Relaxed structures from a DFT study of these cases:
- a 2-atom Rh cluster on bare α-MoO3(010)
- a single Rh adatom on bare α-MoO3(010)
- a 3-atom Rh cluster on bare α-MoO3(010)
- a 4-atom Rh cluster on bare α-MoO3(010)
- a 5-atom Rh cluster on bare α-MoO3(010)
- a 6-atom Rh cluster on bare α-MoO3(010)

They can include metastable forms and reference structures, such as a clean host or a free molecule. Learned potentials proposed many of the starting structures, and made any amorphous part.

A slab (Mo18O54Rh2, net moment 2 μB), relaxed in rev-vdW-DF2 with the first 27 atoms held:
74
Lattice="11.0355 0 0 0 11.7096 0 0 0 24.7" pbc="T T F"
O 2.754 3.767 2
O 6.432 3.767 2
O 10.111 3.767 2
O 2.754 7.671 2
O 6.432 7.671 2
O 10.111 7.671 2
O 2.754 11.574 2
O 6.432 11.574 2
O 10.111 11.574 2
Mo 2.754 3.602 3.657
Mo 6.432 3.602 3.657
Mo 10.111 3.602 3.657
Mo 2.754 7.505 3.657
Mo 6.432 7.505 3.657
Mo 10.111 7.505 3.657
Mo 2.754 11.408 3.657
Mo 6.432 11.408 3.657
Mo 10.111 11.408 3.657
O 2.754 1.868 3.876
O 6.432 1.868 3.876
O 10.111 1.868 3.876
O 2.754 5.771 3.876
O 6.432 5.771 3.876
O 10.111 5.771 3.876
O 2.754 9.674 3.876
O 6.432 9.674 3.876
O 10.111 9.674 3.876
O 0.905 3.871 4.233
O 4.601 3.874 4.232
O 8.271 3.899 4.203
O 0.941 7.776 4.25
O 8.272 7.79 4.173
O 0.922 11.685 4.227
O 4.586 11.687 4.226
O 8.272 11.698 4.192
O 4.567 7.776 4.252
O 2.749 3.837 5.894
O 6.435 0.006 6.077
O 6.449 3.838 6.145
O 10.091 3.84 6.14
O 6.472 7.79 6.05
O 10.075 7.788 6.056
O 2.753 11.64 6.137
O 10.11 11.705 6.077
O 8.275 2.002 6.449
O 0.795 5.833 6.423
O 4.714 5.832 6.434
O 2.761 7.784 6.386
O 8.271 9.802 6.409
O 0.931 1.941 6.514
O 4.572 1.952 6.517
O 8.271 5.89 6.455
O 0.871 9.711 6.486
O 4.642 9.726 6.483
Mo 8.272 0.22 6.648
Rh 2.755 5.771 6.555
Mo 0.885 3.727 6.694
Mo 4.612 3.748 6.701
Mo 8.267 4.116 6.709
Mo 8.274 8.032 6.667
Mo 0.909 11.616 6.684
Mo 4.598 11.644 6.686
Mo 0.796 7.869 6.776
Mo 4.72 7.895 6.771
O 8.271 0.062 8.32
O 8.274 7.929 8.342
O 8.268 3.992 8.383
O 0.655 7.842 8.443
O 4.861 7.859 8.437
O 0.916 11.685 8.356
O 4.591 11.694 8.358
O 0.77 3.918 8.473
O 4.716 3.924 8.481
Rh 2.743 4.061 8.57

A slab (Mo18O54Rh3, net moment 1 μB), relaxed in r2SCAN+rVV10 with the first 27 atoms held:
75
Lattice="11.0355 0 0 0 11.7096 0 0 0 24.7" pbc="T T F"
O 2.754 3.767 2
O 6.432 3.767 2
O 10.111 3.767 2
O 2.754 7.671 2
O 6.432 7.671 2
O 10.111 7.671 2
O 2.754 11.574 2
O 6.432 11.574 2
O 10.111 11.574 2
Mo 2.754 3.602 3.657
Mo 6.432 3.602 3.657
Mo 10.111 3.602 3.657
Mo 2.754 7.505 3.657
Mo 6.432 7.505 3.657
Mo 10.111 7.505 3.657
Mo 2.754 11.408 3.657
Mo 6.432 11.408 3.657
Mo 10.111 11.408 3.657
O 2.754 1.868 3.876
O 6.432 1.868 3.876
O 10.111 1.868 3.876
O 2.754 5.771 3.876
O 6.432 5.771 3.876
O 10.111 5.771 3.876
O 2.754 9.674 3.876
O 6.432 9.674 3.876
O 10.111 9.674 3.876
O 0.899 3.927 4.188
O 4.609 3.927 4.187
O 8.272 3.906 4.203
O 8.271 7.791 4.211
O 0.901 11.679 4.192
O 4.607 11.678 4.193
O 8.272 11.7 4.205
O 0.916 7.789 4.257
O 4.592 7.789 4.258
O 2.753 0.018 5.82
O 2.754 3.853 5.782
O 2.754 7.837 6.004
O 0.897 2.005 6.112
O 4.612 2.004 6.112
O 6.426 3.941 6.072
O 10.117 3.942 6.073
O 6.391 7.799 6.095
O 10.152 7.799 6.096
O 6.438 11.687 6.066
O 10.106 11.686 6.066
O 8.272 5.966 6.349
O 8.273 2.039 6.374
O 8.273 9.774 6.355
Mo 0.968 0.309 6.549
O 0.943 9.867 6.502
O 4.566 9.867 6.503
Mo 4.539 0.306 6.551
Mo 8.271 0.299 6.582
Mo 1.006 3.99 6.619
Mo 4.502 3.988 6.62
Mo 8.272 4.203 6.58
O 1.006 5.829 6.608
O 4.503 5.826 6.609
Mo 8.271 8.05 6.616
Mo 0.916 8.118 6.585
Mo 4.591 8.118 6.584
Rh 2.753 5.776 7.808
O 8.272 0.104 8.24
O 8.272 4.063 8.242
O 1.073 7.87 8.247
O 4.43 7.868 8.246
O 0.773 0.454 8.311
O 4.735 0.454 8.311
O 0.78 3.51 8.323
O 4.728 3.508 8.323
O 8.271 7.932 8.279
Rh 2.754 0.574 8.402
Rh 2.753 3.203 8.395

A slab (Mo18O54Rh3, net moment 1 μB), relaxed in r2SCAN+rVV10 with the first 27 atoms held:
75
Lattice="11.0355 0 0 0 11.7096 0 0 0 24.7" pbc="T T F"
O 2.754 3.767 2
O 6.432 3.767 2
O 10.111 3.767 2
O 2.754 7.671 2
O 6.432 7.671 2
O 10.111 7.671 2
O 2.754 11.574 2
O 6.432 11.574 2
O 10.111 11.574 2
Mo 2.754 3.602 3.657
Mo 6.432 3.602 3.657
Mo 10.111 3.602 3.657
Mo 2.754 7.505 3.657
Mo 6.432 7.505 3.657
Mo 10.111 7.505 3.657
Mo 2.754 11.408 3.657
Mo 6.432 11.408 3.657
Mo 10.111 11.408 3.657
O 2.754 1.868 3.876
O 6.432 1.868 3.876
O 10.111 1.868 3.876
O 2.754 5.771 3.876
O 6.432 5.771 3.876
O 10.111 5.771 3.876
O 2.754 9.674 3.876
O 6.432 9.674 3.876
O 10.111 9.674 3.876
O 0.899 3.869 4.183
O 4.61 3.901 4.224
O 8.268 3.893 4.22
O 0.898 7.849 4.186
O 4.611 7.806 4.213
O 8.271 7.802 4.209
O 0.914 11.701 4.222
O 4.593 11.701 4.215
O 8.27 11.699 4.204
O 2.738 3.911 5.814
O 2.769 7.837 5.803
O 0.969 5.933 5.894
O 2.748 11.686 6.021
O 10.129 11.7 6.045
O 6.412 0.002 6.053
O 6.418 3.882 6.106
O 10.132 3.92 6.109
O 6.42 7.787 6.083
O 10.105 7.756 6.112
O 0.954 2.047 6.448
O 4.532 2.035 6.387
O 8.283 1.998 6.361
O 4.537 5.913 6.364
O 8.249 5.92 6.385
O 0.94 9.72 6.415
O 4.558 9.806 6.397
O 8.27 9.829 6.353
Mo 0.969 4.286 6.541
Mo 0.919 0.309 6.567
Mo 4.58 0.295 6.566
Mo 8.275 0.263 6.582
Mo 4.518 4.19 6.557
Mo 8.264 4.184 6.607
Mo 0.99 7.996 6.563
Mo 4.543 8.083 6.561
Mo 8.277 8.083 6.601
O 0.945 0.054 8.219
O 4.552 0.104 8.226
O 8.274 0.109 8.242
O 4.661 4.006 8.339
O 8.285 4.018 8.268
O 4.652 7.898 8.34
O 8.274 7.938 8.264
O 0.719 7.842 8.446
O 0.743 3.944 8.457
Rh 2.715 4.079 8.459
Rh 0.934 5.869 8.527
Rh 2.715 7.674 8.459

A slab (Mo18O54Rh3, net moment 1 μB), relaxed in r2SCAN+rVV10 with the first 27 atoms held:
75
Lattice="11.0355 0 0 0 11.7096 0 0 0 24.7" pbc="T T F"
O 2.754 3.767 2
O 6.432 3.767 2
O 10.111 3.767 2
O 2.754 7.671 2
O 6.432 7.671 2
O 10.111 7.671 2
O 2.754 11.574 2
O 6.432 11.574 2
O 10.111 11.574 2
Mo 2.754 3.602 3.657
Mo 6.432 3.602 3.657
Mo 10.111 3.602 3.657
Mo 2.754 7.505 3.657
Mo 6.432 7.505 3.657
Mo 10.111 7.505 3.657
Mo 2.754 11.408 3.657
Mo 6.432 11.408 3.657
Mo 10.111 11.408 3.657
O 2.754 1.868 3.876
O 6.432 1.868 3.876
O 10.111 1.868 3.876
O 2.754 5.771 3.876
O 6.432 5.771 3.876
O 10.111 5.771 3.876
O 2.754 9.674 3.876
O 6.432 9.674 3.876
O 10.111 9.674 3.876
O 0.91 3.894 4.207
O 4.579 3.903 4.206
O 8.287 3.893 4.227
O 0.912 7.802 4.197
O 4.58 7.791 4.194
O 8.289 7.825 4.231
O 0.914 11.7 4.199
O 4.594 11.702 4.205
O 8.273 11.701 4.212
O 6.426 3.912 5.802
O 6.42 7.871 5.791
O 2.77 11.703 6.047
O 6.443 11.676 6.013
O 10.094 11.708 6.045
O 2.761 3.895 6.078
O 10.097 3.891 6.097
O 2.766 7.777 6.094
O 10.12 7.789 6.073
O 8.2 5.923 6.194
O 0.92 9.832 6.349
O 4.61 9.8 6.339
O 0.915 1.991 6.356
O 4.642 2.006 6.364
O 8.222 2.023 6.379
O 0.912 5.922 6.383
O 8.272 9.799 6.374
Mo 8.2 4.121 6.546
O 4.671 5.915 6.47
Mo 8.212 8.078 6.507
Mo 0.918 0.258 6.585
Mo 4.602 0.267 6.557
Mo 8.268 0.276 6.557
Mo 0.919 4.184 6.599
Mo 4.655 4.167 6.588
Mo 0.92 8.084 6.601
Mo 4.655 8.078 6.595
O 0.916 0.111 8.246
O 4.651 0.085 8.219
O 8.232 0.081 8.216
O 4.451 3.891 8.335
O 0.921 4.007 8.258
Rh 7.816 5.798 8.336
O 8.507 7.84 8.343
O 0.909 7.947 8.262
Rh 6.415 3.721 8.414
O 8.404 3.798 8.407
Rh 6.516 7.924 8.435
O 4.551 8.036 8.372

A slab (Mo18O54Rh3, net moment 1 μB), relaxed in r2SCAN+rVV10 with the first 27 atoms held:
75
Lattice="11.0355 0 0 0 11.7096 0 0 0 24.7" pbc="T T F"
O 2.754 3.767 2
O 6.432 3.767 2
O 10.111 3.767 2
O 2.754 7.671 2
O 6.432 7.671 2
O 10.111 7.671 2
O 2.754 11.574 2
O 6.432 11.574 2
O 10.111 11.574 2
Mo 2.754 3.602 3.657
Mo 6.432 3.602 3.657
Mo 10.111 3.602 3.657
Mo 2.754 7.505 3.657
Mo 6.432 7.505 3.657
Mo 10.111 7.505 3.657
Mo 2.754 11.408 3.657
Mo 6.432 11.408 3.657
Mo 10.111 11.408 3.657
O 2.754 1.868 3.876
O 6.432 1.868 3.876
O 10.111 1.868 3.876
O 2.754 5.771 3.876
O 6.432 5.771 3.876
O 10.111 5.771 3.876
O 2.754 9.674 3.876
O 6.432 9.674 3.876
O 10.111 9.674 3.876
O 0.944 3.852 4.199
O 4.588 3.874 4.247
O 8.257 3.902 4.19
O 0.925 7.83 4.222
O 4.572 7.764 4.215
O 8.266 7.795 4.186
O 0.919 11.695 4.212
O 4.591 11.672 4.22
O 8.272 11.701 4.193
O 10.1 3.935 5.827
O 0.818 5.872 5.909
O 10.051 7.765 6.019
O 10.128 11.68 6.02
O 6.479 3.829 6.085
O 6.455 7.785 6.055
O 2.711 11.668 6.082
O 6.467 11.7 6.069
O 2.778 3.839 6.242
O 2.729 7.833 6.176
O 4.614 1.886 6.432
O 8.352 2.022 6.395
Rh 2.735 5.838 6.436
O 8.286 5.896 6.412
O 4.627 9.698 6.411
O 8.289 9.821 6.383
O 0.85 2.031 6.466
O 4.713 5.847 6.478
O 0.85 9.723 6.49
Mo 0.907 0.257 6.603
Mo 8.28 0.267 6.591
Mo 8.354 4.164 6.613
Mo 0.786 7.993 6.626
Mo 8.24 8.082 6.612
Mo 4.601 11.578 6.644
Mo 4.718 3.658 6.711
Mo 0.776 4.086 6.669
Mo 4.655 7.825 6.743
O 0.89 0.052 8.258
O 8.298 0.108 8.253
O 8.255 7.917 8.274
O 4.601 11.644 8.3
O 4.794 3.755 8.369
O 8.126 3.976 8.371
O 0.716 7.734 8.358
O 4.716 7.896 8.399
O 1.024 3.792 8.548
Rh 10.078 3.901 8.524
Rh 0.933 5.747 8.516

A slab (Mo18O54Rh3, net moment 1 μB), relaxed in PBEsol with the first 27 atoms held:
75
Lattice="11.0355 0 0 0 11.7096 0 0 0 24.7" pbc="T T F"
O 2.754 3.767 2
O 6.432 3.767 2
O 10.111 3.767 2
O 2.754 7.671 2
O 6.432 7.671 2
O 10.111 7.671 2
O 2.754 11.574 2
O 6.432 11.574 2
O 10.111 11.574 2
Mo 2.754 3.602 3.657
Mo 6.432 3.602 3.657
Mo 10.111 3.602 3.657
Mo 2.754 7.505 3.657
Mo 6.432 7.505 3.657
Mo 10.111 7.505 3.657
Mo 2.754 11.408 3.657
Mo 6.432 11.408 3.657
Mo 10.111 11.408 3.657
O 2.754 1.868 3.876
O 6.432 1.868 3.876
O 10.111 1.868 3.876
O 2.754 5.771 3.876
O 6.432 5.771 3.876
O 10.111 5.771 3.876
O 2.754 9.674 3.876
O 6.432 9.674 3.876
O 10.111 9.674 3.876
O 0.899 3.865 4.18
O 4.609 3.898 4.221
O 8.268 3.89 4.215
O 0.899 7.845 4.185
O 4.61 7.803 4.212
O 8.271 7.798 4.203
O 0.914 11.698 4.217
O 4.593 11.697 4.208
O 8.27 11.696 4.196
O 2.735 3.909 5.805
O 2.769 7.834 5.793
O 0.965 5.922 5.885
O 6.412 -0.001 6.046
O 2.748 11.688 6.018
O 10.13 11.698 6.04
O 6.419 3.879 6.105
O 10.132 3.912 6.111
O 6.421 7.784 6.079
O 10.11 7.755 6.118
O 4.537 2.032 6.39
O 8.282 1.991 6.366
O 4.546 5.905 6.363
O 8.25 5.913 6.391
O 0.94 9.712 6.433
O 4.559 9.802 6.41
O 8.272 9.823 6.356
O 0.951 2.043 6.456
Mo 4.516 4.174 6.546
Mo 0.965 4.27 6.53
Mo 4.545 8.07 6.547
Mo 8.275 0.247 6.574
Mo 0.919 0.296 6.564
Mo 4.582 0.283 6.559
Mo 8.261 4.168 6.601
Mo 0.994 7.977 6.559
Mo 8.278 8.069 6.594
O 0.939 0.038 8.219
O 4.56 0.094 8.223
O 8.275 0.09 8.238
O 4.643 3.997 8.342
O 8.277 4.001 8.267
O 4.644 7.878 8.341
O 8.27 7.931 8.263
Rh 2.726 4.112 8.441
Rh 2.742 7.628 8.432
O 0.766 3.967 8.462
Rh 0.93 5.881 8.499
O 0.77 7.836 8.463

A slab (Mo18O54Rh3, net moment 1 μB), relaxed in rev-vdW-DF2 with the first 27 atoms held:
75
Lattice="11.0355 0 0 0 11.7096 0 0 0 24.7" pbc="T T F"
O 2.754 3.767 2
O 6.432 3.767 2
O 10.111 3.767 2
O 2.754 7.671 2
O 6.432 7.671 2
O 10.111 7.671 2
O 2.754 11.574 2
O 6.432 11.574 2
O 10.111 11.574 2
Mo 2.754 3.602 3.657
Mo 6.432 3.602 3.657
Mo 10.111 3.602 3.657
Mo 2.754 7.505 3.657
Mo 6.432 7.505 3.657
Mo 10.111 7.505 3.657
Mo 2.754 11.408 3.657
Mo 6.432 11.408 3.657
Mo 10.111 11.408 3.657
O 2.754 1.868 3.876
O 6.432 1.868 3.876
O 10.111 1.868 3.876
O 2.754 5.771 3.876
O 6.432 5.771 3.876
O 10.111 5.771 3.876
O 2.754 9.674 3.876
O 6.432 9.674 3.876
O 10.111 9.674 3.876
O 0.899 3.869 4.193
O 4.609 3.901 4.236
O 8.268 3.894 4.234
O 0.899 7.847 4.199
O 4.61 7.806 4.225
O 8.271 7.802 4.223
O 0.914 11.702 4.233
O 4.593 11.701 4.226
O 8.27 11.7 4.216
O 2.736 3.897 5.847
O 2.769 7.823 5.837
O 0.971 5.921 5.934
O 6.42 7.771 6.124
O 2.747 11.672 6.062
O 6.412 11.701 6.094
O 10.13 11.685 6.087
O 6.418 3.868 6.15
O 10.132 3.906 6.157
O 10.107 7.743 6.163
O 4.533 2.025 6.428
O 8.284 1.987 6.407
O 4.538 5.902 6.414
O 8.25 5.908 6.434
O 4.561 9.799 6.438
O 8.268 9.819 6.398
O 0.952 2.037 6.491
O 0.94 9.714 6.465
Mo 8.276 0.238 6.636
Mo 0.919 0.285 6.624
Mo 4.581 0.272 6.619
Mo 4.517 4.163 6.605
Mo 0.967 4.262 6.588
Mo 0.991 7.973 6.613
Mo 4.546 8.061 6.606
Mo 8.262 4.159 6.664
Mo 8.277 8.059 6.657
O 0.942 0.048 8.291
O 4.555 0.097 8.293
O 8.276 0.095 8.31
O 8.277 4.004 8.34
O 8.271 7.93 8.335
O 4.665 3.984 8.402
O 4.66 7.897 8.404
O 0.741 3.942 8.521
Rh 2.721 4.07 8.525
Rh 2.729 7.662 8.523
O 0.735 7.847 8.52
Rh 0.918 5.872 8.582

A slab (Mo18O54Rh3, net moment 1 μB), relaxed in PBEsol with the first 27 atoms held:
75
Lattice="11.0355 0 0 0 11.7096 0 0 0 24.7" pbc="T T F"
O 2.754 3.767 2
O 6.432 3.767 2
O 10.111 3.767 2
O 2.754 7.671 2
O 6.432 7.671 2
O 10.111 7.671 2
O 2.754 11.574 2
O 6.432 11.574 2
O 10.111 11.574 2
Mo 2.754 3.602 3.657
Mo 6.432 3.602 3.657
Mo 10.111 3.602 3.657
Mo 2.754 7.505 3.657
Mo 6.432 7.505 3.657
Mo 10.111 7.505 3.657
Mo 2.754 11.408 3.657
Mo 6.432 11.408 3.657
Mo 10.111 11.408 3.657
O 2.754 1.868 3.876
O 6.432 1.868 3.876
O 10.111 1.868 3.876
O 2.754 5.771 3.876
O 6.432 5.771 3.876
O 10.111 5.771 3.876
O 2.754 9.674 3.876
O 6.432 9.674 3.876
O 10.111 9.674 3.876
O 0.945 3.833 4.205
O 4.585 3.871 4.235
O 8.257 3.898 4.183
O 0.927 7.821 4.242
O 4.571 7.767 4.2
O 8.269 7.785 4.177
O 0.92 11.684 4.205
O 4.588 11.675 4.208
O 8.27 11.695 4.178
O 10.089 3.903 5.822
O 0.793 5.793 5.896
O 10.117 0.013 6.011
O 6.452 7.786 6.05
O 10.069 7.787 6.005
O 6.458 0 6.051
O 6.472 3.877 6.079
O 2.719 11.704 6.094
O 2.731 7.838 6.169
O 2.789 3.857 6.281
O 4.625 1.901 6.442
O 8.32 2.034 6.42
O 8.305 5.877 6.413
O 4.617 9.723 6.402
O 8.288 9.809 6.394
O 0.847 2.034 6.471
Rh 2.666 5.841 6.477
O 4.616 5.868 6.477
O 0.85 9.748 6.511
Mo 0.903 0.19 6.612
Mo 8.268 0.237 6.586
Mo 0.774 3.971 6.645
Mo 8.346 4.12 6.6
Mo 0.805 7.995 6.588
Mo 8.249 8.047 6.605
Mo 4.596 11.629 6.625
Mo 4.721 3.681 6.719
Mo 4.668 7.887 6.723
O 0.905 0.051 8.275
O 8.274 0.088 8.251
O 0.77 7.714 8.328
O 8.262 7.891 8.27
O 4.606 11.665 8.287
O 4.824 3.782 8.38
O 8.186 3.977 8.387
O 4.741 7.932 8.385
Rh 10.106 3.995 8.525
Rh 0.986 5.74 8.474
O 1.019 3.796 8.56

A slab (Mo18O54Rh3, net moment 1 μB), relaxed in rev-vdW-DF2 with the first 27 atoms held:
75
Lattice="11.0355 0 0 0 11.7096 0 0 0 24.7" pbc="T T F"
O 2.754 3.767 2
O 6.432 3.767 2
O 10.111 3.767 2
O 2.754 7.671 2
O 6.432 7.671 2
O 10.111 7.671 2
O 2.754 11.574 2
O 6.432 11.574 2
O 10.111 11.574 2
Mo 2.754 3.602 3.657
Mo 6.432 3.602 3.657
Mo 10.111 3.602 3.657
Mo 2.754 7.505 3.657
Mo 6.432 7.505 3.657
Mo 10.111 7.505 3.657
Mo 2.754 11.408 3.657
Mo 6.432 11.408 3.657
Mo 10.111 11.408 3.657
O 2.754 1.868 3.876
O 6.432 1.868 3.876
O 10.111 1.868 3.876
O 2.754 5.771 3.876
O 6.432 5.771 3.876
O 10.111 5.771 3.876
O 2.754 9.674 3.876
O 6.432 9.674 3.876
O 10.111 9.674 3.876
O 0.941 3.835 4.215
O 8.256 3.903 4.196
O 4.573 7.768 4.224
O 8.271 7.79 4.196
O 0.922 11.685 4.229
O 4.588 11.679 4.229
O 8.271 11.7 4.196
O 4.583 3.876 4.254
O 0.926 7.819 4.261
O 10.081 3.899 5.873
O 0.822 5.774 5.958
O 10.111 0.009 6.056
O 6.47 3.866 6.115
O 6.457 7.781 6.091
O 10.071 7.764 6.058
O 2.728 11.688 6.147
O 6.462 11.704 6.094
O 2.737 7.86 6.207
O 2.787 3.863 6.335
O 4.632 9.717 6.44
O 8.294 9.803 6.439
O 4.623 1.898 6.478
O 0.847 2.019 6.503
O 8.315 2.033 6.465
O 4.661 5.858 6.537
O 8.3 5.878 6.464
Mo 8.275 0.235 6.648
Rh 2.697 5.86 6.556
O 0.836 9.745 6.562
Mo 0.905 0.151 6.681
Mo 0.76 3.928 6.715
Mo 8.335 4.116 6.663
Mo 0.807 7.977 6.653
Mo 8.252 8.041 6.671
Mo 4.6 11.628 6.686
Mo 4.72 3.682 6.786
Mo 4.672 7.878 6.787
O 8.285 0.093 8.323
O 8.261 7.897 8.346
O 0.911 0.058 8.354
O 0.777 7.711 8.397
O 4.608 11.661 8.358
O 4.831 3.756 8.456
O 8.152 3.977 8.452
O 4.746 7.94 8.457
O 1.03 3.745 8.631
Rh 10.097 3.964 8.618
Rh 1.008 5.71 8.567

A slab (Mo18O54Rh4), relaxed in r2SCAN+rVV10 with the first 27 atoms held:
76
Lattice="11.0355 0 0 0 11.7096 0 0 0 24.7" pbc="T T F"
O 2.754 3.767 2
O 6.432 3.767 2
O 10.111 3.767 2
O 2.754 7.671 2
O 6.432 7.671 2
O 10.111 7.671 2
O 2.754 11.574 2
O 6.432 11.574 2
O 10.111 11.574 2
Mo 2.754 3.602 3.657
Mo 6.432 3.602 3.657
Mo 10.111 3.602 3.657
Mo 2.754 7.505 3.657
Mo 6.432 7.505 3.657
Mo 10.111 7.505 3.657
Mo 2.754 11.408 3.657
Mo 6.432 11.408 3.657
Mo 10.111 11.408 3.657
O 2.754 1.868 3.876
O 6.432 1.868 3.876
O 10.111 1.868 3.876
O 2.754 5.771 3.876
O 6.432 5.771 3.876
O 10.111 5.771 3.876
O 2.754 9.674 3.876
O 6.432 9.674 3.876
O 10.111 9.674 3.876
O 4.573 0.042 4.188
O 8.291 0.042 4.188
O 0.915 3.892 4.207
O 4.592 3.891 4.227
O 8.272 3.891 4.226
O 0.915 7.794 4.233
O 4.576 7.771 4.194
O 8.288 7.771 4.194
O 0.915 11.708 4.223
O 6.431 0.014 5.804
O 6.432 7.795 5.844
O 4.636 9.831 5.903
O 8.228 9.831 5.902
O 6.432 3.876 6.028
O 2.77 3.894 6.053
O 10.095 3.894 6.053
O 2.778 7.816 6.129
O 10.087 7.816 6.127
O 2.755 11.665 6.114
O 10.11 11.666 6.115
O 4.638 1.906 6.447
O 8.226 1.906 6.446
O 0.915 2.02 6.377
O 0.914 5.91 6.37
O 8.227 5.949 6.436
O 4.637 5.95 6.436
O 0.914 9.819 6.372
Mo 4.658 0.181 6.569
Mo 8.205 0.18 6.57
Mo 0.914 0.277 6.602
Mo 0.914 4.173 6.585
Mo 4.602 4.216 6.571
Mo 8.262 4.215 6.571
Mo 0.914 8.088 6.607
Mo 4.659 8.187 6.554
Mo 8.206 8.188 6.553
O 0.914 4.016 8.245
O 4.617 3.973 8.223
O 8.246 3.97 8.223
O 0.915 0.095 8.268
O 0.913 7.955 8.277
O 4.473 7.811 8.439
O 8.393 7.81 8.438
Rh 6.433 11.268 8.445
O 4.491 0.043 8.457
O 8.375 0.043 8.456
Rh 6.433 8.317 8.501
Rh 4.344 9.764 8.512
Rh 8.522 9.764 8.512

A slab (Mo18O54Rh4, net moment 2 μB), relaxed in r2SCAN+rVV10 with the first 27 atoms held:
76
Lattice="11.0355 0 0 0 11.7096 0 0 0 24.7" pbc="T T F"
O 2.754 3.767 2
O 6.432 3.767 2
O 10.111 3.767 2
O 2.754 7.671 2
O 6.432 7.671 2
O 10.111 7.671 2
O 2.754 11.574 2
O 6.432 11.574 2
O 10.111 11.574 2
Mo 2.754 3.602 3.657
Mo 6.432 3.602 3.657
Mo 10.111 3.602 3.657
Mo 2.754 7.505 3.657
Mo 6.432 7.505 3.657
Mo 10.111 7.505 3.657
Mo 2.754 11.408 3.657
Mo 6.432 11.408 3.657
Mo 10.111 11.408 3.657
O 2.754 1.868 3.876
O 6.432 1.868 3.876
O 10.111 1.868 3.876
O 2.754 5.771 3.876
O 6.432 5.771 3.876
O 10.111 5.771 3.876
O 2.754 9.674 3.876
O 6.432 9.674 3.876
O 10.111 9.674 3.876
O 8.283 0.037 4.189
O 0.917 3.891 4.197
O 4.593 3.877 4.22
O 8.271 3.901 4.21
O 0.918 7.795 4.217
O 4.576 7.771 4.246
O 8.283 7.774 4.174
O 0.92 11.701 4.204
O 4.576 11.681 4.245
O 6.461 7.821 5.823
O 6.442 11.683 5.828
O 8.306 9.822 5.935
O 6.463 3.874 6.006
O 10.083 3.911 6.032
O 2.757 3.895 6.065
O 2.755 7.782 6.11
O 10.067 7.809 6.125
O 2.749 11.687 6.126
O 10.11 11.673 6.086
O 4.629 1.903 6.371
O 8.263 1.918 6.386
O 0.891 2.019 6.366
O 0.891 5.901 6.363
O 4.658 5.866 6.377
O 4.637 9.745 6.391
O 0.908 9.805 6.396
Mo 8.214 0.195 6.539
O 8.223 5.961 6.485
Mo 0.913 0.266 6.614
Mo 4.608 3.717 6.572
Mo 0.915 4.153 6.588
Mo 8.267 4.21 6.562
Mo 4.653 7.615 6.555
Mo 0.907 8.061 6.617
Mo 8.204 8.173 6.568
Mo 4.65 11.648 6.603
O 4.67 3.885 8.231
O 8.22 3.918 8.212
O 0.91 4.005 8.248
O 0.905 0.125 8.278
O 0.918 7.905 8.28
O 8.467 0.03 8.413
O 4.476 0.272 8.437
O 4.434 7.677 8.393
Rh 6.485 0.303 8.524
Rh 6.428 7.67 8.51
O 8.421 7.913 8.451
Rh 7.719 9.817 8.503
Rh 5.094 9.871 8.496

A slab (Mo18O54Rh4, net moment 2 μB), relaxed in r2SCAN+rVV10 with the first 27 atoms held:
76
Lattice="11.0355 0 0 0 11.7096 0 0 0 24.7" pbc="T T F"
O 2.754 3.767 2
O 6.432 3.767 2
O 10.111 3.767 2
O 2.754 7.671 2
O 6.432 7.671 2
O 10.111 7.671 2
O 2.754 11.574 2
O 6.432 11.574 2
O 10.111 11.574 2
Mo 2.754 3.602 3.657
Mo 6.432 3.602 3.657
Mo 10.111 3.602 3.657
Mo 2.754 7.505 3.657
Mo 6.432 7.505 3.657
Mo 10.111 7.505 3.657
Mo 2.754 11.408 3.657
Mo 6.432 11.408 3.657
Mo 10.111 11.408 3.657
O 2.754 1.868 3.876
O 6.432 1.868 3.876
O 10.111 1.868 3.876
O 2.754 5.771 3.876
O 6.432 5.771 3.876
O 10.111 5.771 3.876
O 2.754 9.674 3.876
O 6.432 9.674 3.876
O 10.111 9.674 3.876
O 4.567 3.9 4.226
O 8.253 3.904 4.164
O 4.57 7.775 4.216
O 8.266 7.789 4.164
O 0.92 11.673 4.229
O 4.588 11.694 4.192
O 8.275 11.697 4.184
O 0.932 3.845 4.264
O 0.953 7.798 4.29
O 10.036 3.921 5.824
O 10.076 7.828 5.803
O 6.463 0.002 6.014
O 6.482 7.827 6.039
O 10.074 11.666 6.035
O 2.777 0.036 6.071
O 6.461 3.873 6.066
O 2.715 3.763 6.247
O 0.891 5.815 6.203
O 2.82 7.748 6.236
O 0.754 1.93 6.442
O 4.659 2.008 6.386
O 8.306 2.041 6.423
Rh 2.871 5.734 6.409
O 8.289 5.905 6.403
O 4.624 9.812 6.37
O 4.829 5.891 6.518
O 0.883 9.714 6.5
O 8.301 9.766 6.457
Mo 4.595 0.187 6.593
Mo 8.286 0.272 6.587
Mo 0.698 3.707 6.635
Mo 8.283 4.157 6.609
Mo 0.775 7.944 6.581
Mo 8.348 8.033 6.623
Mo 0.912 11.694 6.648
Mo 4.65 3.95 6.738
Mo 4.73 8.072 6.697
O 8.298 0.097 8.25
O 0.978 0.02 8.304
O 4.583 0.072 8.252
O 4.733 3.834 8.391
O 8.109 4.022 8.381
Rh 1.064 5.64 8.372
O 1.091 7.675 8.426
O 8.216 7.848 8.393
O 4.814 8.033 8.36
O 0.974 3.674 8.536
Rh 10.055 3.946 8.545
Rh 10.155 7.593 8.491
